Relaxed structures: Pm-3m KMnF3(100) on Pnma CsPbBr3(010)

2 cells of KMnF3(100) on 1 of CsPbBr3(010), with [010] along [001]; the film is strained by +1.5% and −4.4% in the plane and +1.6% along its normal. The learned potential PET-MAD placed the film on the substrate, for up to three pairs of terminations. DFT then relaxed up to 6 Å on each side of the interface, with the rest of the substrate held and the rest of the film rigid, and the same atoms of each slab alone.

The interface (24 Br, 8 Cs, 60 F, 20 K, 20 Mn and 8 Pb atoms), relaxed in r2SCAN+rVV10:
140
Lattice="7.9385 0 0 0 8.429 0 0 0 56" pbc="T T F"
Br 0.334 0.029 7.476
Br 3.622 4.257 7.48
Cs 7.91 3.66 7.763
Cs 4.011 7.874 7.763
Br 5.485 1.664 10.082
Br 6.424 5.88 10.085
Pb 3.96 4.213 10.403
Pb 0.011 8.424 10.399
Br 1.503 2.573 10.872
Br 2.468 6.785 10.872
Cs 3.791 0.582 13.434
Br 4.482 4.184 13.434
Cs 0.179 4.796 13.434
Br 7.426 8.398 13.434
Br 1.507 2.561 15.965
Br 2.463 6.776 15.965
Pb 0 0 16.373
Pb 3.969 4.215 16.373
Br 5.476 1.653 16.782
Br 6.432 5.868 16.782
Br 0.513 0.031 19.313
Cs 7.76 3.633 19.313
Br 3.457 4.245 19.313
Cs 4.148 7.847 19.313
Br 5.476 1.653 21.844
Br 6.432 5.868 21.844
Pb 0 0 22.252
Pb 3.969 4.215 22.252
Br 1.507 2.561 22.66
Br 2.463 6.776 22.66
Cs 3.973 0.41 25.117
Cs 0.011 4.629 25.118
Br 7.768 0.081 25.212
Br 4.16 4.296 25.21
Br 1.932 2.326 27.487
Br 2.059 6.539 27.487
Br 6.032 2.32 27.552
Br 5.898 6.539 27.553
Pb 0.009 0.144 28.221
Pb 3.987 4.359 28.221
Mn 1.994 2.274 30.221
Mn 5.973 2.273 30.242
Mn 2.005 6.489 30.221
Mn 5.964 6.487 30.242
F 1.923 0.168 30.284
F 6.051 0.168 30.318
F 3.981 2.368 30.279
F 2.075 4.383 30.287
F 5.885 4.382 30.312
F 0.018 6.582 30.278
F 0.018 2.187 30.395
F 3.981 6.401 30.396
K 3.983 0.165 32.3
F 2.037 2.271 32.315
F 5.934 2.275 32.326
K 0.018 4.379 32.3
F 1.964 6.489 32.315
F 6.007 6.483 32.326
K 0.02 0.161 32.374
K 3.982 4.376 32.374
F 2.035 0.163 34.425
F 5.941 0.163 34.428
F 0.018 2.23 34.398
Mn 2.003 2.27 34.421
F 3.986 2.309 34.444
Mn 5.971 2.27 34.426
F 1.971 4.377 34.423
F 6.003 4.377 34.431
F 3.986 6.445 34.397
F 0.018 6.524 34.445
Mn 2.002 6.485 34.421
Mn 5.973 6.484 34.426
K 0.018 0.163 36.519
K 3.988 0.163 36.519
F 2.003 2.27 36.519
F 5.972 2.27 36.519
K 0.018 4.377 36.519
K 3.988 4.377 36.519
F 2.003 6.484 36.519
F 5.972 6.484 36.519
F 2.003 0.163 38.629
F 5.972 0.163 38.629
F 0.018 2.27 38.629
Mn 2.003 2.27 38.629
F 3.988 2.27 38.629
Mn 5.972 2.27 38.629
F 2.003 4.377 38.629
F 5.972 4.377 38.629
F 0.018 6.484 38.629
Mn 2.003 6.484 38.629
F 3.988 6.484 38.629
Mn 5.972 6.484 38.629
K 0.018 0.163 40.738
K 3.988 0.163 40.738
F 2.003 2.27 40.738
F 5.972 2.27 40.738
K 0.018 4.377 40.738
K 3.988 4.377 40.738
F 2.003 6.484 40.738
F 5.972 6.484 40.738
F 2.003 0.163 42.848
F 5.972 0.163 42.848
F 0.018 2.27 42.848
Mn 2.003 2.27 42.848
F 3.988 2.27 42.848
Mn 5.972 2.27 42.848
F 2.003 4.377 42.848
F 5.972 4.377 42.848
F 0.018 6.484 42.848
Mn 2.003 6.484 42.848
F 3.988 6.484 42.848
Mn 5.972 6.484 42.848
K 0.017 0.161 44.797
K 3.985 0.16 44.799
F 2.002 2.266 44.846
F 5.973 2.268 44.847
K 0.016 4.375 44.799
K 3.986 4.375 44.797
F 2.003 6.483 44.847
F 5.971 6.48 44.846
F 2.003 0.162 46.809
F 5.968 0.162 46.806
F 0.016 2.264 46.805
F 3.986 2.267 46.801
F 1.999 4.377 46.806
F 5.972 4.376 46.809
F 0.016 6.482 46.801
F 3.985 6.478 46.805
Mn 2 2.268 46.858
Mn 5.97 2.268 46.859
Mn 2.001 6.483 46.859
Mn 5.969 6.483 46.858
K 0.016 0.158 48.638
K 3.989 0.163 48.64
K 0.02 4.378 48.64
K 3.985 4.373 48.638
F 2.002 2.27 48.828
F 5.964 2.264 48.828
F 1.995 6.479 48.828
F 5.971 6.484 48.828

The strained slab of Pm-3m KMnF3(100) alone (60 F, 20 K and 20 Mn atoms), relaxed in r2SCAN+rVV10:
100
Lattice="7.9385 0 0 0 8.429 0 0 0 32" pbc="T T F"
F 0.024 2.266 6.501
F 3.998 2.26 6.497
F 0.029 6.471 6.497
F 3.993 6.48 6.501
Mn 2.011 2.261 6.631
Mn 5.98 2.262 6.63
Mn 2.01 6.476 6.629
Mn 5.98 6.477 6.632
F 2.008 0.158 6.735
F 5.983 0.151 6.735
F 2.013 4.365 6.737
F 5.977 4.373 6.738
K 0.028 0.159 8.683
K 3.995 0.15 8.675
F 2.012 2.261 8.695
F 5.98 2.26 8.693
K 0.027 4.368 8.675
K 3.997 4.369 8.679
F 2.011 6.477 8.693
F 5.98 6.478 8.695
F 2.024 0.154 10.804
F 5.966 0.155 10.806
F 0.026 2.242 10.785
Mn 2.011 2.262 10.797
F 3.996 2.281 10.788
Mn 5.98 2.262 10.796
F 1.996 4.369 10.804
F 5.994 4.369 10.803
F 0.027 6.494 10.787
Mn 2.011 6.476 10.796
F 3.995 6.459 10.787
Mn 5.98 6.477 10.797
K 0.028 0.154 12.893
K 3.997 0.154 12.893
F 2.012 2.262 12.893
F 5.981 2.262 12.893
K 0.028 4.369 12.893
K 3.997 4.369 12.893
F 2.012 6.476 12.893
F 5.981 6.476 12.893
F 2.012 0.154 15.002
F 5.981 0.154 15.002
F 0.028 2.262 15.002
Mn 2.012 2.262 15.002
F 3.997 2.262 15.002
Mn 5.981 2.262 15.002
F 2.012 4.369 15.002
F 5.981 4.369 15.002
F 0.028 6.476 15.002
Mn 2.012 6.476 15.002
F 3.997 6.476 15.002
Mn 5.981 6.476 15.002
K 0.028 0.154 17.112
K 3.997 0.154 17.112
F 2.012 2.262 17.112
F 5.981 2.262 17.112
K 0.028 4.369 17.112
K 3.997 4.369 17.112
F 2.012 6.476 17.112
F 5.981 6.476 17.112
F 2.012 0.154 19.222
F 5.981 0.154 19.222
F 0.028 2.262 19.222
Mn 2.012 2.262 19.222
F 3.997 2.262 19.222
Mn 5.981 2.262 19.222
F 2.012 4.369 19.222
F 5.981 4.369 19.222
F 0.028 6.476 19.222
Mn 2.012 6.476 19.222
F 3.997 6.476 19.222
Mn 5.981 6.476 19.222
K 0.026 0.152 21.171
K 3.994 0.152 21.173
F 2.011 2.258 21.22
F 5.982 2.26 21.221
K 0.025 4.367 21.173
K 3.995 4.367 21.171
F 2.013 6.475 21.221
F 5.98 6.472 21.22
F 2.012 0.153 23.183
F 5.977 0.154 23.18
F 0.025 2.256 23.179
Mn 2.009 2.26 23.232
F 3.995 2.259 23.175
Mn 5.979 2.26 23.233
F 2.008 4.369 23.18
F 5.981 4.368 23.183
F 0.025 6.474 23.175
Mn 2.01 6.474 23.233
F 3.994 6.47 23.179
Mn 5.978 6.474 23.232
K 0.025 0.15 25.012
K 3.998 0.155 25.014
K 0.029 4.369 25.014
K 3.994 4.364 25.012
F 2.011 2.262 25.202
F 5.973 2.256 25.202
F 2.004 6.471 25.202
F 5.981 6.476 25.202

The interface (24 Br, 8 Cs, 60 F, 20 K, 20 Mn and 8 Pb atoms), relaxed in r2SCAN+rVV10:
140
Lattice="7.9385 0 0 0 8.429 0 0 0 56" pbc="T T F"
Br 1.505 2.503 7.108
Br 2.477 6.724 7.108
Pb 3.928 4.142 7.33
Pb 0.044 8.354 7.33
Br 5.606 1.722 7.889
Br 6.309 5.936 7.896
Br 0.515 0.004 10.156
Cs 7.768 3.653 10.207
Br 3.457 4.221 10.16
Cs 4.153 7.87 10.206
Br 5.476 1.653 12.753
Br 6.432 5.868 12.753
Pb 0 0 13.161
Pb 3.969 4.215 13.161
Br 1.507 2.561 13.569
Br 2.463 6.776 13.569
Cs 3.791 0.582 16.1
Br 4.482 4.184 16.1
Cs 0.179 4.796 16.1
Br 7.426 8.398 16.1
Br 1.507 2.561 18.631
Br 2.463 6.776 18.631
Pb 0 0 19.039
Pb 3.969 4.215 19.039
Br 5.476 1.653 19.448
Br 6.432 5.868 19.448
Br 0.513 0.031 21.979
Cs 7.76 3.633 21.979
Br 3.457 4.245 21.979
Cs 4.148 7.847 21.979
Br 5.419 1.711 24.543
Br 6.345 5.938 24.458
Pb 3.902 4.282 24.944
Pb 7.869 0.058 24.967
Br 2.394 6.833 25.244
Br 1.402 2.644 25.259
Cs 7.832 4.894 27.637
Cs 3.564 0.781 27.688
Br 4.172 4.333 27.93
Br 7.596 0.029 27.987
F 2.677 7.767 30.138
F 6.666 3.552 30.258
Mn 4.647 3.569 30.548
F 4.613 1.413 30.554
F 0.645 5.639 30.55
Mn 0.652 7.777 30.566
Mn 0.654 3.509 30.736
Mn 4.609 7.728 30.74
F 2.631 3.51 30.846
F 0.687 1.436 30.904
F 4.643 5.665 30.941
F 6.592 7.74 31.059
K 6.58 1.429 32.702
K 2.65 1.486 32.724
F 4.803 3.442 32.668
F 0.478 3.649 32.748
K 2.624 5.612 32.705
K 6.629 5.658 32.732
F 0.953 7.668 32.67
F 4.301 7.87 32.747
F 6.599 7.748 34.593
F 2.631 3.533 34.685
F 0.611 1.452 34.791
Mn 0.639 3.562 34.843
Mn 4.624 3.555 34.792
F 4.594 5.667 34.79
Mn 0.66 7.771 34.783
Mn 4.603 7.777 34.828
F 4.649 1.454 34.87
F 6.598 3.604 34.94
F 0.663 5.67 34.87
F 2.626 7.815 35.043
K 2.62 1.462 36.913
K 6.589 1.462 36.913
F 0.635 3.57 36.913
F 4.604 3.57 36.913
K 2.62 5.677 36.913
K 6.589 5.677 36.913
F 0.635 7.784 36.913
F 4.604 7.784 36.913
F 0.635 1.462 39.023
F 4.604 1.462 39.023
Mn 0.635 3.57 39.023
F 2.62 3.57 39.023
Mn 4.604 3.57 39.023
F 6.589 3.57 39.023
F 0.635 5.677 39.023
F 4.604 5.677 39.023
Mn 0.635 7.784 39.023
F 2.62 7.784 39.023
Mn 4.604 7.784 39.023
F 6.589 7.784 39.023
K 2.62 1.462 41.133
K 6.589 1.462 41.133
F 0.635 3.57 41.133
F 4.604 3.57 41.133
K 2.62 5.677 41.133
K 6.589 5.677 41.133
F 0.635 7.784 41.133
F 4.604 7.784 41.133
F 0.635 1.462 43.243
F 4.604 1.462 43.243
Mn 0.635 3.57 43.243
F 2.62 3.57 43.243
Mn 4.604 3.57 43.243
F 6.589 3.57 43.243
F 0.635 5.677 43.243
F 4.604 5.677 43.243
Mn 0.635 7.784 43.243
F 2.62 7.784 43.243
Mn 4.604 7.784 43.243
F 6.589 7.784 43.243
K 2.617 1.46 45.194
K 6.588 1.46 45.192
F 0.634 3.565 45.241
F 4.605 3.568 45.241
K 2.618 5.675 45.192
K 6.586 5.675 45.194
F 0.635 7.782 45.241
F 4.603 7.78 45.241
F 0.635 1.461 47.204
F 4.6 1.462 47.2
F 2.617 3.567 47.196
F 6.586 3.563 47.2
F 0.631 5.676 47.2
F 4.604 5.676 47.204
F 2.617 7.778 47.2
F 6.587 7.781 47.196
Mn 0.632 3.568 47.253
Mn 4.602 3.568 47.253
Mn 0.633 7.782 47.253
Mn 4.601 7.782 47.253
K 2.621 1.463 49.035
K 6.586 1.458 49.033
K 2.617 5.672 49.033
K 6.591 5.677 49.035
F 0.634 3.57 49.223
F 4.596 3.564 49.222
F 0.626 7.778 49.222
F 4.603 7.784 49.223

The interface (24 Br, 8 Cs, 60 F, 20 K, 20 Mn and 8 Pb atoms), relaxed in r2SCAN+rVV10:
140
Lattice="7.9385 0 0 0 8.429 0 0 0 56" pbc="T T F"
Br 0.334 0.029 7.077
Br 3.622 4.257 7.082
Cs 7.91 3.66 7.364
Cs 4.011 7.874 7.364
Br 5.485 1.664 9.684
Br 6.424 5.88 9.686
Pb 3.96 4.213 10.005
Pb 0.011 8.424 10.001
Br 1.503 2.573 10.474
Br 2.468 6.785 10.473
Cs 3.791 0.582 13.036
Br 4.482 4.184 13.036
Cs 0.179 4.796 13.036
Br 7.426 8.398 13.036
Br 1.507 2.561 15.567
Br 2.463 6.776 15.567
Pb 0 0 15.975
Pb 3.969 4.215 15.975
Br 5.476 1.653 16.383
Br 6.432 5.868 16.383
Br 0.513 0.031 18.914
Cs 7.76 3.633 18.914
Br 3.457 4.245 18.914
Cs 4.148 7.847 18.914
Br 5.476 1.653 21.445
Br 6.432 5.868 21.445
Pb 0 0 21.853
Pb 3.969 4.215 21.853
Br 1.507 2.561 22.262
Br 2.463 6.776 22.262
Cs 3.785 0.581 24.732
Cs 0.221 4.789 24.737
Br 7.553 0.037 24.805
Br 4.385 4.264 24.803
Br 1.583 2.619 27.346
Br 2.446 6.858 27.349
Br 5.427 1.717 27.701
Br 6.547 5.896 27.711
Pb 7.924 0.157 27.75
Pb 4.048 4.376 27.752
F 0.078 0.229 30.322
F 4.024 4.441 30.325
F 4.01 0.125 30.512
F 0.203 4.342 30.511
K 2.096 2.295 30.591
K 2.057 6.517 30.599
K 6.116 2.389 30.686
K 5.973 6.607 30.701
Mn 0.088 0.217 32.524
Mn 4.05 0.217 32.527
F 4.072 2.342 32.546
Mn 0.106 4.431 32.524
Mn 4.062 4.43 32.523
F 6.04 4.46 32.522
F 0.086 6.556 32.547
F 2.055 0.226 32.581
F 6.053 0.236 32.583
F 0.099 2.304 32.609
F 4.045 6.518 32.612
F 2.098 4.433 32.651
F 0.091 0.197 34.638
F 4.058 0.227 34.637
F 0.068 4.441 34.636
F 4.099 4.41 34.639
K 2.079 2.323 34.659
K 6.048 2.321 34.669
K 2.077 6.536 34.66
K 6.048 6.534 34.669
Mn 0.095 0.213 36.739
F 2.079 0.213 36.739
Mn 4.064 0.213 36.739
F 6.049 0.213 36.739
F 0.095 2.32 36.739
F 4.064 2.32 36.739
Mn 0.095 4.428 36.739
F 2.079 4.428 36.739
Mn 4.064 4.428 36.739
F 6.049 4.428 36.739
F 0.095 6.535 36.739
F 4.064 6.535 36.739
F 0.095 0.213 38.849
F 4.064 0.213 38.849
K 2.079 2.32 38.849
K 6.049 2.32 38.849
F 0.095 4.428 38.849
F 4.064 4.428 38.849
K 2.079 6.535 38.849
K 6.049 6.535 38.849
Mn 0.095 0.213 40.959
F 2.079 0.213 40.959
Mn 4.064 0.213 40.959
F 6.049 0.213 40.959
F 0.095 2.32 40.959
F 4.064 2.32 40.959
Mn 0.095 4.428 40.959
F 2.079 4.428 40.959
Mn 4.064 4.428 40.959
F 6.049 4.428 40.959
F 0.095 6.535 40.959
F 4.064 6.535 40.959
F 0.095 0.213 43.068
F 4.064 0.213 43.068
K 2.079 2.32 43.068
K 6.049 2.32 43.068
F 0.095 4.428 43.068
F 4.064 4.428 43.068
K 2.079 6.535 43.068
K 6.049 6.535 43.068
Mn 0.092 0.212 45.056
F 2.077 0.214 45.065
Mn 4.061 0.212 45.056
F 6.046 0.213 45.066
F 0.091 2.322 45.058
F 4.062 2.322 45.058
Mn 0.092 4.426 45.056
F 2.077 4.428 45.066
Mn 4.062 4.426 45.056
F 6.046 4.428 45.065
F 0.092 6.537 45.058
F 4.061 6.536 45.058
F 0.092 0.212 47.054
F 4.061 0.21 47.054
K 2.079 2.324 47.113
K 6.049 2.322 47.117
F 0.092 4.425 47.054
F 4.061 4.427 47.054
K 2.08 6.537 47.117
K 6.048 6.538 47.113
Mn 0.09 0.213 49.026
Mn 4.059 0.213 49.026
F 0.092 2.317 49.028
F 4.059 2.327 49.027
Mn 0.09 4.428 49.026
Mn 4.06 4.428 49.026
F 0.09 6.541 49.027
F 4.061 6.532 49.028
F 2.077 0.212 49.155
F 6.042 0.212 49.154
F 2.072 4.427 49.154
F 6.046 4.427 49.155

The strained slab of Pm-3m KMnF3(100) alone (60 F, 20 K and 20 Mn atoms), relaxed in r2SCAN+rVV10:
100
Lattice="7.9385 0 0 0 8.429 0 0 0 32" pbc="T T F"
F 0.097 0.214 6.535
F 4.066 0.214 6.535
F 0.097 4.428 6.535
F 4.066 4.428 6.535
K 2.082 2.32 6.766
K 6.051 2.32 6.766
K 2.082 6.535 6.766
K 6.051 6.535 6.766
Mn 0.098 0.213 8.605
Mn 4.067 0.213 8.605
Mn 0.098 4.428 8.605
Mn 4.067 4.428 8.605
F 2.082 0.212 8.698
F 6.052 0.212 8.698
F 0.098 2.321 8.672
F 4.067 2.321 8.672
F 2.082 4.426 8.698
F 6.052 4.426 8.698
F 0.098 6.535 8.672
F 4.067 6.535 8.672
F 0.1 0.215 10.707
F 4.069 0.215 10.707
F 0.1 4.43 10.707
F 4.069 4.43 10.707
K 2.085 2.322 10.751
K 6.054 2.322 10.751
K 2.085 6.537 10.751
K 6.054 6.537 10.751
Mn 0.102 0.217 12.783
F 2.087 0.217 12.783
Mn 4.072 0.217 12.783
F 6.056 0.217 12.783
F 0.102 2.324 12.783
F 4.072 2.324 12.783
Mn 0.102 4.431 12.783
F 2.087 4.431 12.783
Mn 4.072 4.431 12.783
F 6.056 4.431 12.783
F 0.102 6.539 12.783
F 4.072 6.539 12.783
F 0.102 0.217 14.892
F 4.072 0.217 14.892
K 2.087 2.324 14.892
K 6.056 2.324 14.892
F 0.102 4.431 14.892
F 4.072 4.431 14.892
K 2.087 6.539 14.892
K 6.056 6.539 14.892
Mn 0.102 0.217 17.002
F 2.087 0.217 17.002
Mn 4.072 0.217 17.002
F 6.056 0.217 17.002
F 0.102 2.324 17.002
F 4.072 2.324 17.002
Mn 0.102 4.431 17.002
F 2.087 4.431 17.002
Mn 4.072 4.431 17.002
F 6.056 4.431 17.002
F 0.102 6.539 17.002
F 4.072 6.539 17.002
F 0.102 0.217 19.112
F 4.072 0.217 19.112
K 2.087 2.324 19.112
K 6.056 2.324 19.112
F 0.102 4.431 19.112
F 4.072 4.431 19.112
K 2.087 6.539 19.112
K 6.056 6.539 19.112
Mn 0.1 0.216 21.099
F 2.084 0.218 21.108
Mn 4.069 0.216 21.1
F 6.054 0.217 21.109
F 0.099 2.326 21.101
F 4.069 2.326 21.101
Mn 0.1 4.43 21.1
F 2.085 4.431 21.109
Mn 4.069 4.43 21.099
F 6.053 4.432 21.108
F 0.1 6.541 21.101
F 4.068 6.54 21.101
F 0.099 0.216 23.097
F 4.069 0.214 23.097
F 0.099 4.429 23.097
F 4.069 4.431 23.097
K 2.086 2.328 23.156
K 6.057 2.326 23.16
K 2.087 6.54 23.16
K 6.056 6.542 23.156
Mn 0.098 0.217 25.069
Mn 4.067 0.217 25.069
F 0.1 2.321 25.071
F 4.067 2.33 25.07
Mn 0.097 4.431 25.069
Mn 4.067 4.432 25.069
F 0.097 6.545 25.07
F 4.069 6.535 25.071
F 2.085 0.216 25.198
F 6.049 0.216 25.197
F 2.08 4.431 25.197
F 6.054 4.431 25.198
